Relaxed surfaces of GaSb3Zr2 (P-4m2)

Miller indices refer to the conventional cell with roughly a = 3.9 Å, c = 8.7 Å. A slab's termination, or an adsorbate's site, needn't be the most stable one. Unless it was free, the lattice is the bulk crystal's, which may come from another functional.

A (001) slab (2 Ga, 6 Sb and 4 Zr atoms), relaxed in r2SCAN:
12
Lattice="3.9283 0 0 0 3.9283 0 0 0 30.5486" pbc="T T F"
Sb 0 1.964 7.645
Zr 1.964 0 8.592
Ga 0 0 10.919
Sb 1.964 1.964 10.897
Zr 0 1.964 13.166
Sb 1.964 0 14.256
Sb 0 1.964 16.293
Zr 1.964 0 17.383
Ga 0 0 19.63
Sb 1.964 1.964 19.652
Zr 0 1.964 21.956
Sb 1.964 0 22.904

A (110) slab (10 Ga, 30 Sb and 20 Zr atoms), relaxed in r2SCAN with the first 24 atoms held:
60
Lattice="5.5555 0 0 0 17.5625 0 0 0 27.4998" pbc="T T F"
Zr 4.167 2.289 11.667
Sb 1.389 3.384 11.667
Sb 4.167 5.398 11.667
Zr 1.389 6.492 11.667
Zr 4.167 11.07 11.667
Sb 1.389 12.165 11.667
Sb 4.167 14.179 11.667
Zr 1.389 15.274 11.667
Ga 0 0 13.055
Sb 2.778 0 13.055
Ga 0 8.781 13.055
Sb 2.778 8.781 13.055
Zr 1.389 2.289 14.444
Sb 4.167 3.384 14.444
Sb 1.389 5.398 14.444
Zr 4.167 6.492 14.444
Zr 1.389 11.07 14.444
Sb 4.167 12.165 14.444
Sb 1.389 14.179 14.444
Zr 4.167 15.274 14.444
Sb 0 0 15.833
Ga 2.778 0 15.833
Sb 0 8.781 15.833
Ga 2.778 8.781 15.833
Sb 2.929 8.964 7.344
Sb 2.626 17.38 7.344
Ga 4.907 1.056 7.588
Ga 0.648 7.725 7.588
Sb 4.448 12.05 8.77
Sb 1.107 14.294 8.77
Sb 4.192 3.471 8.91
Sb 1.364 5.31 8.91
Zr 1.465 2.244 8.973
Zr 4.091 6.538 8.973
Zr 1.647 11.165 9.01
Zr 3.908 15.179 9.01
Sb 0.064 8.817 10.236
Ga 2.835 8.802 10.169
Ga 2.721 17.542 10.169
Sb 5.492 17.527 10.236
Sb 1.383 3.358 17.081
Sb 4.172 5.423 17.081
Sb 1.39 12.144 17.075
Sb 4.165 14.2 17.075
Zr 4.157 2.282 17.278
Zr 1.399 6.499 17.278
Zr 4.156 11.058 17.267
Zr 1.399 15.286 17.267
Ga 0.011 0.013 18.671
Ga 5.545 8.768 18.671
Sb 2.786 -0.001 18.901
Sb 2.77 8.782 18.901
Zr 1.425 2.804 19.759
Zr 4.13 5.977 19.759
Zr 1.42 11.616 19.76
Zr 4.135 14.728 19.76
Sb 4.214 2.964 20.367
Sb 1.342 5.818 20.367
Sb 4.208 11.74 20.368
Sb 1.348 14.603 20.368

A (111) slab (5 Ga, 15 Sb and 10 Zr atoms), relaxed in r2SCAN:
30
Lattice="5.5555 0 0 2.7777 9.2101 0 0 0 26.8613" pbc="T T F"
Sb 4.177 2.521 7.506
Zr 1.399 1.923 7.803
Sb 2.842 8.366 7.778
Ga 5.55 8.484 8.173
Sb 6.838 5.001 8.322
Zr 4.064 5.681 8.869
Zr 4.236 0.935 10.114
Sb 1.433 1.945 10.576
Ga 2.778 7.58 10.651
Sb 5.55 7.522 10.76
Sb 4.169 3.869 11.131
Zr 6.957 4.94 11.367
Zr 1.388 0.073 12.8
Sb 4.17 1.072 13.096
Sb 2.777 6.697 13.43
Ga 5.565 6.697 13.431
Sb 1.393 3.112 13.765
Zr 4.165 4.11 14.062
Zr 6.956 8.454 15.493
Sb 1.39 0.314 15.73
Sb 5.55 5.872 16.101
Ga 2.778 5.813 16.211
Sb 4.21 2.238 16.285
Zr 1.457 3.249 16.747
Zr 4.065 7.713 17.992
Sb 6.839 8.392 18.539
Ga 5.549 4.908 18.688
Zr 4.174 2.26 19.058
Sb 2.84 5.028 19.084
Sb 1.397 1.665 19.357
